Relaxed structures from a DFT study of Zn on Hf's site near the interface of amorphous HfO2 on amorphous InGaZn4O7

They can include metastable forms and reference structures, such as a clean host or a free molecule. Learned potentials proposed many of the starting structures, and made any amorphous part.

A periodic cell (Ga11Hf39In11O157Zn45, net moment 2 μB), relaxed in r2SCAN:
263
Lattice="11 0 0 0 11 0 0 0 26.5684" pbc="T T T"
O 4.382 8.622 0.155
O 10.952 7.119 0.554
O 2.944 6.488 0.674
In 1.456 2.515 0.835
O 6.772 8.97 0.914
O 9.717 9.495 0.868
Zn 0.161 10.78 1.044
Zn 7.337 7.108 1.113
O 6.172 5.548 1.325
Zn 5.901 1.795 1.428
O 1.29 4.477 1.474
Zn 2.854 8.368 1.465
O 1.851 9.958 1.524
O 5.165 10.983 1.52
In 7.992 10.51 1.584
O 10.847 1.574 2.017
Zn 4.421 6.012 1.972
Zn 3.322 0.065 2.146
Zn 10.157 7.926 2.175
O 7.792 1.44 2.314
O 2.619 1.864 2.466
Zn 5.537 9.145 2.5
O 5.39 3.243 2.58
O 8.889 4.124 2.687
Zn 6.916 4.365 2.705
Ga 9.292 2.359 2.776
O 8.418 7.257 2.787
O 4.248 7.799 2.883
Zn 1.466 5.17 3.222
O 3.446 5.42 3.619
O 7.045 9.957 3.577
Zn 0.981 1.838 3.701
In 3.728 3.21 3.739
O 0.106 6.497 3.651
O 10.254 9.167 3.906
O 3.991 10.578 3.998
In 9.032 5.714 4.127
Zn 5.787 0.237 4.375
O 1.712 3.52 4.444
O 9.953 1.872 4.514
Zn 8.204 8.695 4.465
O 7.077 4.885 4.634
Ga 3.631 7.053 4.594
O 2.188 8.342 4.572
Zn 10.138 10.935 4.712
Ga 0.398 7.947 4.759
O 5.032 2.057 5.027
O 1.262 0.288 5.065
Ga 2.735 10.03 5.149
Zn 6.364 3.36 5.477
O 8.256 7.197 5.679
O 5.038 7.372 5.736
Zn 1.031 4.687 5.919
O 10.03 4.957 5.867
Zn 9.552 3.062 6.101
Zn 6.517 6.138 6.113
O 8.875 10.377 6.084
O 2.359 6.086 6.286
O 6.003 10.839 6.381
Ga 1.175 1.351 6.612
O 0.071 7.919 6.562
O 7.759 2.421 6.731
Zn 4.686 1.309 6.768
Zn 5.362 8.981 6.758
Ga 7.685 0.501 6.922
O 0.453 2.993 6.917
O 5.327 4.488 6.884
O 3.303 9.486 6.861
O 2.853 1.13 7.341
In 9.442 6.566 7.334
Zn 10.196 9.555 7.341
Zn 3.696 5.303 7.477
Zn 1.984 7.66 7.531
O 0.065 0.306 7.658
O 7.583 5.551 7.997
In 6.563 3.666 8.43
O 6.332 8.352 8.386
Ga 2.664 10.463 8.415
O 5.215 2.019 8.521
O 7.693 0.281 8.736
Zn 0.597 3.854 8.718
O 10.623 5.525 8.739
O 9.391 8.386 8.73
O 1.444 9.098 8.781
O 2.567 4.151 8.896
O 3.495 6.912 8.861
Zn 3.305 2.37 9.197
Ga 0.194 0.916 9.403
Zn 4.618 8.388 9.485
Zn 5.746 0.538 9.637
O 4.172 10.28 9.583
O 2.01 0.791 9.73
In 6.712 6.479 9.658
O 10.567 2.568 9.777
In 7.724 9.36 9.788
O 5.33 4.897 10.046
In 10.948 8.913 10.274
O 10.081 10.841 10.346
Zn 8.308 1.39 10.377
O 7.346 3.122 10.417
In 3.28 5.508 10.436
Ga 10.273 5.867 10.486
O 8.419 6.094 10.911
O 6.024 8.043 10.912
O 0.561 7.066 10.995
O 6.945 0.002 11.092
O 4.018 2.124 11.062
Zn 5.553 3.346 11.377
In 3.179 0.072 11.468
O 8.935 8.834 11.491
Zn 8.429 4.23 11.65
O 10.443 4.497 11.736
Zn 10.816 2.568 11.768
O 1.576 9.699 11.821
O 2.306 4.617 12.109
O 3.741 6.892 12.119
Zn 2.06 7.876 12.079
Zn 9.356 10.618 12.204
O 9.098 1.604 12.279
O 1.172 1.485 12.532
Zn 2.682 2.702 12.47
Zn 8.26 7.374 12.553
Ga 5.125 8.054 12.633
O 4.639 9.89 12.558
Zn 6.365 10.83 12.925
Zn 0.617 5.367 13.121
O 5.175 4.049 13.178
O 3.754 1.002 13.497
O 6.501 7.065 13.464
Zn 0.995 10.822 13.495
O 8.208 4.107 13.582
Zn 3.561 5.189 13.554
O 1.353 7.181 13.73
O 6.554 1.642 13.776
O 10.193 9.993 13.844
Ga 8.305 2.272 13.851
O 9.521 6.663 13.879
Zn 6.523 5.106 14.033
Zn 10.694 8.133 14.288
O 7.144 9.618 14.268
O 2.984 3.056 14.398
Hf 4.883 2.335 14.746
O 0.038 4.297 14.679
O 4.476 8.356 14.66
Zn 4.055 10.355 14.693
O 2.066 9.976 14.918
O 9.293 1.46 15.165
Zn 1.27 2.986 15.344
Hf 9.375 5.231 15.328
O 3.147 5.873 15.331
Hf 2.543 7.805 15.325
Hf 8.723 10.351 15.357
Hf 6.536 7.861 15.536
O 7.313 5.921 15.656
O 4.797 0.746 16.032
O 5.22 3.881 16
O 0.641 7.985 16.109
O 8.462 8.377 16.123
O 8.269 3.762 16.226
O 0.881 1.323 16.318
O 7.563 0.46 16.598
O 10.261 10.041 16.586
Hf 1.272 10.317 16.889
O 2.075 3.597 17.028
O 5.318 6.587 16.972
O 5.875 9.129 17
Hf 3.559 4.89 17.095
O 9.843 6.051 17.122
O 2.912 8.818 17.102
Hf 8.813 2.062 17.199
Hf 6.696 4.701 17.395
Hf 10.112 8.042 17.455
Hf 5.857 0.105 17.699
O 2.108 0.719 18.097
O 10.298 3.549 18.078
Hf 4.465 7.984 18.173
O 7.292 2.834 18.302
O 10.137 1.031 18.364
Hf 0.96 2.4 18.427
O 3.017 6.322 18.41
O 4.943 4.29 18.505
O 0.419 9.367 18.594
O 7.706 5.842 18.741
O 8.797 8.668 18.933
O 4.7 9.918 18.954
O 7.441 0.254 19.072
O 5.097 1.526 19.222
Hf 9.596 5.153 19.206
O 0.264 6.829 19.325
O 2.263 3.791 19.469
Hf 9.319 10.633 19.599
O 5.625 7.455 19.82
Hf 4.185 3.262 20.093
Hf 1.819 5.674 20.172
Hf 7.197 2.006 20.332
Hf 7.656 7.709 20.309
O 8.654 3.643 20.364
Hf 1.056 8.788 20.387
O 0.613 1.987 20.465
O 2.372 10.356 20.518
Hf 4.352 10.985 20.575
O 2.689 7.603 20.742
O 10.922 4.697 20.775
O 8.954 1.129 20.885
O 8.952 6.408 20.964
O 10.85 10.338 21.043
O 5.897 3.432 21.127
O 3.35 1.681 21.201
O 3.636 5.102 21.232
O 8.323 9.515 21.299
O 6.145 0.537 21.459
Hf 10.027 2.75 21.548
Hf 4.683 7.329 21.668
Hf 1.573 0.756 21.811
O 4.692 9.436 21.877
O 10.945 7.971 22.059
O 6.689 7.981 22.169
O 1.399 5.911 22.345
Hf 10.193 5.903 22.512
O 7.849 2.535 22.684
O 5.774 5.879 22.674
Hf 6.562 10.037 22.727
Hf 9.874 9.854 22.849
O 10.841 1.167 22.929
O 1.746 3.252 22.933
Hf 6.545 4.056 23.001
O 1.62 9.727 22.972
O 10.304 3.929 23.209
Hf 2.969 4.678 23.164
O 3.59 7.269 23.381
Hf 1.563 7.715 23.428
O 8.285 5.473 23.48
O 4.628 3.473 23.642
O 8.272 10.865 23.569
O 2.358 0.996 23.773
O 8.847 8.237 23.771
Hf 7.098 7.073 24.104
O 5.718 0.582 24.243
Hf 0.54 2.476 24.471
O 10.981 6.728 24.481
O 6.045 8.882 24.519
Hf 7.764 1.496 24.657
O 10.77 9.684 24.734
Hf 4.055 1.875 24.858
Zn 9.137 4.125 24.915
O 2.479 5.66 24.884
O 7.179 3.561 25
Hf 1.829 10.435 24.978
O 9.551 2.083 25.109
O 5.596 6.113 25.277
O 2.151 8.418 25.257
Hf 3.909 7.166 25.488
O 2.389 2.912 25.573
Hf 9.856 8.096 25.642
O 10.984 4.105 25.744
O 3.647 0.019 25.765
O 8.188 7.013 25.919
O 0.818 0.876 26.049
Hf 5.552 10.185 26.072
O 7.281 0.389 26.323
Zn 5.899 4.393 26.282
O 5.09 2.6 26.387
Hf 1.092 5.645 26.407

A periodic cell (Ga11Hf39In11O157Zn45, charge -2), relaxed in r2SCAN:
263
Lattice="11 0 0 0 11 0 0 0 26.5684" pbc="T T T"
O 4.4 8.628 0.185
O 10.985 7.116 0.569
O 2.966 6.499 0.686
In 1.451 2.52 0.836
O 6.794 8.956 0.918
O 9.73 9.486 0.885
Zn 0.169 10.775 1.036
Zn 7.355 7.091 1.107
O 6.181 5.537 1.334
Zn 5.925 1.781 1.42
O 1.318 4.483 1.474
Zn 2.863 8.362 1.485
O 1.859 9.952 1.526
O 5.18 10.971 1.538
In 8.005 10.495 1.601
O 10.851 1.569 2.023
Zn 4.434 6.011 1.982
Zn 3.331 0.061 2.138
Zn 10.163 7.917 2.178
O 7.801 1.424 2.34
O 2.621 1.856 2.465
Zn 5.547 9.12 2.489
O 5.405 3.218 2.588
O 8.897 4.112 2.688
Zn 6.922 4.35 2.706
Ga 9.298 2.348 2.789
O 8.427 7.241 2.782
O 4.257 7.787 2.905
Zn 1.474 5.165 3.222
O 3.456 5.402 3.619
O 7.044 9.94 3.582
Zn 0.987 1.824 3.703
In 3.734 3.196 3.736
O 0.109 6.483 3.655
O 10.254 9.157 3.909
O 3.972 10.58 4.001
In 9.032 5.707 4.127
Zn 5.774 0.216 4.37
O 1.714 3.512 4.437
O 9.955 1.861 4.524
O 2.181 8.331 4.544
Zn 8.21 8.708 4.499
O 7.08 4.866 4.632
Ga 3.618 7.027 4.618
Zn 10.141 10.922 4.732
Ga 0.397 7.935 4.761
O 5.024 2.04 5.029
O 1.245 0.273 5.062
Ga 2.721 10.014 5.146
Zn 6.363 3.339 5.473
O 8.261 7.184 5.671
O 5.039 7.354 5.738
Zn 1.035 4.684 5.912
O 10.032 4.948 5.861
Zn 9.548 3.054 6.113
Zn 6.516 6.121 6.111
O 8.868 10.34 6.083
O 2.372 6.087 6.259
O 5.989 10.818 6.369
Ga 1.161 1.341 6.613
O 0.077 7.908 6.561
O 7.754 2.392 6.714
Zn 4.672 1.287 6.771
Zn 5.328 8.964 6.779
Ga 7.674 0.471 6.917
O 0.458 2.994 6.901
O 5.306 4.464 6.862
O 3.267 9.445 6.851
O 2.835 1.091 7.32
In 9.443 6.564 7.334
Zn 10.216 9.546 7.378
Zn 3.692 5.301 7.49
Zn 1.992 7.667 7.544
O 0.021 0.331 7.652
O 7.578 5.517 7.94
In 6.52 3.642 8.423
O 6.315 8.335 8.37
Ga 2.65 10.448 8.423
O 5.188 1.99 8.521
O 7.673 0.26 8.726
Zn 0.611 3.854 8.709
O 10.628 5.519 8.724
O 9.375 8.367 8.726
O 1.384 9.116 8.765
O 2.574 4.141 8.867
O 3.48 6.917 8.857
Zn 3.289 2.357 9.234
Ga 0.192 0.912 9.414
Zn 4.628 8.381 9.545
O 4.162 10.262 9.529
In 6.712 6.441 9.6
Zn 5.704 0.512 9.662
O 2.008 0.776 9.735
O 10.596 2.579 9.76
In 7.695 9.337 9.794
O 5.305 4.877 9.987
Zn 8.25 1.389 10.344
In 10.926 8.916 10.317
O 10.061 10.837 10.327
O 7.316 3.135 10.387
In 3.264 5.495 10.439
Ga 10.273 5.863 10.475
O 8.416 6.092 10.861
O 6.095 7.949 10.893
O 0.562 7.06 10.978
O 3.993 2.133 11.08
O 6.927 10.991 11.095
Zn 5.528 3.353 11.384
In 3.156 0.076 11.546
O 8.915 8.83 11.485
Zn 8.397 4.251 11.636
O 10.41 4.502 11.731
Zn 10.802 2.583 11.76
O 1.521 9.708 11.845
O 2.242 4.622 12.069
O 3.721 6.869 12.067
Zn 2.087 7.902 12.064
O 9.055 1.648 12.184
Zn 9.281 10.651 12.176
O 4.628 9.745 12.271
O 1.149 1.478 12.514
Zn 2.64 2.706 12.526
Zn 8.171 7.364 12.514
Ga 5.098 8.014 12.598
Zn 6.138 10.851 12.904
O 5.114 4.082 13.144
Zn 0.606 5.407 13.098
O 3.832 0.881 13.498
O 6.428 7.047 13.501
Zn 0.927 10.854 13.531
O 8.143 4.135 13.553
Zn 3.446 5.141 13.614
O 6.465 1.685 13.681
Ga 8.201 2.293 13.746
O 1.343 7.238 13.701
O 9.458 6.687 13.822
O 10.135 9.988 13.797
Zn 6.442 5.054 14.129
Zn 10.657 8.142 14.195
O 7.019 9.646 14.233
O 2.929 3.229 14.41
O 4.367 8.479 14.634
Hf 4.76 2.333 14.668
O 0.031 4.417 14.69
Zn 3.982 10.438 14.831
O 9.223 1.375 14.929
O 1.956 10.173 15.071
Hf 9.354 5.308 15.329
Hf 8.622 10.343 15.268
Zn 1.252 3.102 15.419
O 3.085 5.974 15.358
Hf 2.473 7.894 15.366
Hf 6.461 7.848 15.534
O 7.298 5.892 15.708
O 5.284 3.922 15.939
O 0.532 7.994 16.031
O 4.805 0.86 16.091
O 8.409 8.369 16.063
O 8.415 3.704 16.168
O 0.39 1.646 16.436
O 7.67 0.497 16.626
O 10.14 10.133 16.574
O 5.218 6.707 16.874
Hf 9.194 1.992 16.974
O 5.87 9.198 16.959
Hf 1.117 10.605 16.966
O 2.193 3.631 17.087
Hf 3.653 4.955 17.054
O 9.828 6.098 17.151
O 2.841 8.806 17.16
Hf 6.804 4.484 17.397
Hf 10.049 8.117 17.373
Hf 5.931 0.156 17.681
O 10.351 3.586 18.137
O 2.102 0.764 18.189
O 7.458 2.712 18.231
Hf 4.445 8.048 18.157
O 10.166 1.005 18.493
Hf 1.053 2.433 18.459
O 5.017 4.251 18.48
O 3.093 6.298 18.475
O 0.34 9.409 18.571
O 7.698 5.717 18.729
O 8.771 8.627 18.93
O 4.716 9.966 18.923
O 7.418 0.144 19.129
O 5.164 1.553 19.233
Hf 9.611 5.145 19.204
O 0.358 6.861 19.396
O 2.312 3.788 19.563
Hf 9.316 10.596 19.612
O 5.645 7.477 19.816
Hf 4.239 3.261 20.09
Hf 7.241 1.984 20.238
Hf 1.877 5.684 20.187
Hf 7.664 7.71 20.329
Hf 1.053 8.764 20.34
O 8.659 3.627 20.388
O 0.631 2.001 20.528
O 2.402 10.31 20.561
Hf 4.377 10.982 20.564
O 10.927 4.708 20.801
O 2.705 7.614 20.798
O 8.945 1.1 20.913
O 8.962 6.404 20.966
O 5.959 3.4 21.133
O 10.872 10.313 21.052
O 3.379 1.672 21.194
O 3.723 5.143 21.248
O 8.355 9.488 21.333
O 6.164 0.542 21.471
Hf 10.021 2.723 21.562
Hf 4.712 7.314 21.659
Hf 1.596 0.735 21.794
O 4.719 9.434 21.876
O 10.974 7.957 22.068
O 6.702 7.983 22.192
O 1.447 5.896 22.364
Hf 10.241 5.883 22.485
O 5.829 5.866 22.693
Hf 6.576 10.053 22.731
O 7.937 2.531 22.762
Hf 9.911 9.848 22.864
O 10.873 1.141 22.958
O 1.832 3.276 22.984
Hf 6.606 4.033 22.992
O 1.611 9.73 23.009
O 10.362 3.908 23.223
Hf 3.052 4.702 23.174
O 3.636 7.252 23.392
Hf 1.608 7.716 23.406
O 8.336 5.462 23.483
O 8.3 10.847 23.598
O 4.69 3.464 23.653
O 2.383 0.99 23.778
O 8.881 8.222 23.788
Hf 7.129 7.06 24.101
O 5.749 0.568 24.257
Hf 0.591 2.476 24.46
O 0.043 6.725 24.498
O 6.056 8.865 24.541
Hf 7.816 1.495 24.674
O 10.781 9.687 24.774
Hf 4.077 1.87 24.853
Zn 9.18 4.117 24.913
O 2.552 5.641 24.914
O 7.218 3.565 25.026
Hf 1.846 10.43 24.987
O 9.594 2.077 25.146
O 2.189 8.413 25.25
O 5.628 6.117 25.296
Hf 3.948 7.179 25.498
O 2.427 2.889 25.599
Hf 9.889 8.077 25.642
O 3.675 0.012 25.768
O 0.031 4.098 25.757
O 8.221 6.992 25.928
O 0.845 0.872 26.064
Hf 5.576 10.181 26.074
Zn 5.92 4.386 26.276
O 7.294 0.393 26.353
O 5.114 2.59 26.39
Hf 1.129 5.653 26.397

A periodic cell (Ga11Hf39In11O157Zn45, charge -2), relaxed in r2SCAN:
263
Lattice="11 0 0 0 11 0 0 0 26.5684" pbc="T T T"
O 4.393 8.618 0.155
O 10.965 7.108 0.553
O 2.958 6.482 0.679
In 1.461 2.503 0.846
O 6.782 8.947 0.911
O 9.724 9.481 0.869
Zn 7.351 7.082 1.105
Zn 0.162 10.767 1.052
O 6.18 5.523 1.325
Zn 5.917 1.774 1.424
O 1.306 4.468 1.472
Zn 2.869 8.356 1.475
O 1.868 9.951 1.498
O 5.181 10.963 1.518
In 7.998 10.482 1.598
O 10.857 1.559 2.027
Zn 4.435 6.002 1.976
Zn 3.338 0.051 2.144
Zn 10.153 7.908 2.173
O 7.806 1.415 2.324
O 2.632 1.846 2.472
Zn 5.551 9.117 2.505
O 5.406 3.21 2.588
O 8.899 4.101 2.689
Zn 6.924 4.343 2.707
Ga 9.301 2.338 2.792
O 8.426 7.225 2.765
O 4.253 7.781 2.89
Zn 1.482 5.159 3.217
O 3.465 5.396 3.613
O 0.118 6.482 3.633
O 7.052 9.934 3.58
Zn 0.993 1.824 3.708
In 3.746 3.188 3.752
O 10.268 9.161 3.891
O 4.003 10.56 3.994
In 9.028 5.711 4.123
Zn 5.8 0.219 4.384
O 1.725 3.512 4.432
O 9.972 1.854 4.523
O 7.08 4.857 4.631
Ga 3.624 7.02 4.617
O 2.196 8.335 4.559
Zn 8.227 8.754 4.567
Ga 0.406 7.934 4.739
Zn 10.172 10.918 4.745
O 5.036 2.029 5.042
O 1.278 0.272 5.062
Ga 2.754 10.014 5.156
Zn 6.382 3.326 5.488
O 8.254 7.178 5.668
O 5.051 7.356 5.726
O 10.037 4.946 5.847
Zn 1.039 4.693 5.903
Zn 9.568 3.051 6.115
Zn 6.516 6.111 6.114
O 8.88 10.306 6.065
O 2.395 6.083 6.245
O 6.039 10.812 6.374
O 0.069 7.875 6.531
Ga 1.188 1.35 6.609
O 7.778 2.39 6.71
Zn 4.715 1.257 6.794
Zn 5.364 8.963 6.77
Ga 7.722 0.465 6.944
O 0.488 3.006 6.891
O 5.323 4.464 6.867
O 3.32 9.462 6.859
O 2.86 1.093 7.324
In 9.438 6.562 7.333
Zn 10.268 9.534 7.383
Zn 3.705 5.294 7.488
Zn 1.999 7.662 7.509
O 10.982 0.374 7.603
O 7.577 5.526 7.966
In 6.542 3.644 8.436
O 6.332 8.341 8.373
Ga 2.651 10.448 8.436
O 5.225 1.984 8.519
O 1.322 9.147 8.634
O 7.836 0.269 8.734
Zn 0.623 3.848 8.702
O 10.603 5.486 8.714
O 9.382 8.354 8.718
O 2.587 4.138 8.861
O 3.466 6.917 8.85
Zn 3.277 2.347 9.207
Ga 0.164 0.914 9.372
Zn 4.625 8.385 9.504
In 6.734 6.466 9.634
O 4.099 10.238 9.613
O 1.981 0.795 9.711
O 10.593 2.584 9.754
In 7.705 9.391 9.775
Zn 5.485 0.657 9.922
O 5.321 4.889 9.997
In 10.958 8.877 10.278
O 10.098 10.82 10.326
Zn 8.241 1.364 10.373
O 7.337 3.128 10.413
In 3.267 5.494 10.434
Ga 10.277 5.825 10.472
O 8.429 6.079 10.895
O 0.589 7 10.933
O 6.043 7.992 10.886
O 4.097 2.028 11.011
O 6.873 0.002 11.078
Zn 5.542 3.364 11.377
O 8.924 8.849 11.477
In 3.005 0.027 11.607
Zn 10.837 2.555 11.732
Zn 8.422 4.226 11.659
O 10.43 4.475 11.747
O 1.525 9.566 11.66
O 2.286 4.552 12.049
O 3.745 6.815 12.118
Zn 2.08 7.829 12.07
O 9.092 1.614 12.239
Zn 9.471 10.627 12.183
O 1.195 1.425 12.462
Zn 8.251 7.386 12.537
O 4.592 9.768 12.492
Zn 2.707 2.664 12.559
Ga 5.119 7.994 12.599
Zn 6.25 10.812 12.917
Zn 0.637 5.331 13.118
O 5.167 4.043 13.15
O 6.499 7.045 13.446
O 3.757 0.972 13.477
O 8.192 4.111 13.586
Zn 3.494 5.133 13.6
O 6.502 1.639 13.738
O 1.359 7.137 13.71
Ga 8.24 2.265 13.798
O 9.508 6.71 13.879
O 10.193 10.039 13.856
Zn 0.849 0.252 13.985
Zn 6.491 5.084 14.042
Zn 10.738 8.177 14.208
O 7.104 9.619 14.254
O 2.978 3.288 14.435
Zn 4.03 10.337 14.602
Hf 4.774 2.298 14.693
O 0.024 4.332 14.706
O 4.487 8.33 14.696
O 2.091 9.884 14.883
O 9.21 1.474 15.125
Hf 9.372 5.277 15.327
Hf 2.505 7.842 15.345
Hf 8.684 10.354 15.331
Zn 1.264 2.986 15.361
O 3.15 5.922 15.377
Hf 6.49 7.86 15.516
O 7.293 5.93 15.644
O 0.935 1.12 15.73
O 5.228 3.87 15.992
O 4.76 0.761 16.059
O 0.588 7.931 16.074
O 8.423 8.396 16.117
O 8.28 3.804 16.248
O 7.544 0.459 16.596
O 10.238 10.055 16.559
Hf 1.271 10.459 16.866
Hf 3.543 4.832 17.037
O 5.334 6.568 17.003
O 5.848 9.12 17.003
O 2.04 3.54 17.086
Hf 8.806 2.078 17.157
O 9.812 6.073 17.154
O 2.858 8.802 17.16
Hf 6.671 4.711 17.374
Hf 10.08 8.094 17.399
Hf 5.838 0.091 17.671
O 10.286 3.55 18.102
O 1.984 0.764 18.157
Hf 4.436 7.967 18.167
O 10.165 1.046 18.298
O 7.289 2.821 18.29
O 3.02 6.254 18.407
Hf 0.979 2.407 18.537
O 4.925 4.263 18.5
O 0.316 9.425 18.607
O 7.684 5.836 18.772
O 8.767 8.666 18.923
O 4.69 9.904 18.959
O 7.459 0.229 19.055
O 5.106 1.509 19.235
Hf 9.583 5.144 19.195
O 0.321 6.859 19.373
O 2.272 3.766 19.558
Hf 9.36 10.622 19.55
O 5.617 7.448 19.819
Hf 4.204 3.243 20.089
Hf 1.857 5.684 20.154
Hf 7.203 1.974 20.281
Hf 7.654 7.687 20.279
Hf 1.044 8.766 20.342
O 8.631 3.64 20.377
O 0.594 1.986 20.537
O 2.381 10.312 20.566
Hf 4.349 10.962 20.576
O 2.719 7.604 20.715
O 8.967 1.117 20.847
O 10.909 4.696 20.779
O 8.971 6.417 20.961
O 10.861 10.327 21.047
O 5.914 3.395 21.135
O 3.35 1.656 21.215
O 3.682 5.127 21.235
O 8.339 9.507 21.304
O 6.16 0.518 21.452
Hf 9.987 2.742 21.573
Hf 4.693 7.313 21.657
Hf 1.577 0.723 21.823
O 4.71 9.421 21.888
O 10.963 7.976 22.065
O 6.703 7.959 22.158
O 1.422 5.916 22.341
Hf 10.223 5.893 22.482
O 7.905 2.523 22.706
O 5.789 5.861 22.693
Hf 6.591 10.017 22.701
Hf 9.882 9.849 22.84
O 10.842 1.146 22.956
O 1.789 3.275 22.977
Hf 6.573 4.036 22.985
O 1.633 9.732 23.014
O 10.333 3.923 23.221
Hf 3.012 4.699 23.16
O 3.599 7.256 23.382
Hf 1.573 7.719 23.427
O 8.305 5.46 23.465
O 4.655 3.468 23.649
O 8.283 10.855 23.578
O 2.349 0.999 23.795
O 8.854 8.227 23.773
Hf 7.112 7.056 24.092
O 5.733 0.584 24.252
Hf 0.565 2.47 24.471
O 0.003 6.719 24.482
O 6.065 8.871 24.514
Hf 7.783 1.484 24.666
O 10.772 9.671 24.744
Hf 4.064 1.87 24.854
Zn 9.156 4.12 24.908
O 2.509 5.643 24.897
O 7.193 3.555 24.997
Hf 1.834 10.425 25.003
O 9.563 2.081 25.128
O 5.609 6.113 25.287
O 2.159 8.403 25.268
Hf 3.921 7.162 25.49
O 2.408 2.892 25.603
Hf 9.867 8.078 25.634
O 3.665 0.008 25.762
O 0.002 4.098 25.752
O 8.203 6.984 25.912
O 0.821 0.868 26.064
Hf 5.569 10.174 26.062
O 7.296 0.375 26.335
Zn 5.908 4.382 26.271
O 5.105 2.587 26.389
Hf 1.108 5.638 26.403
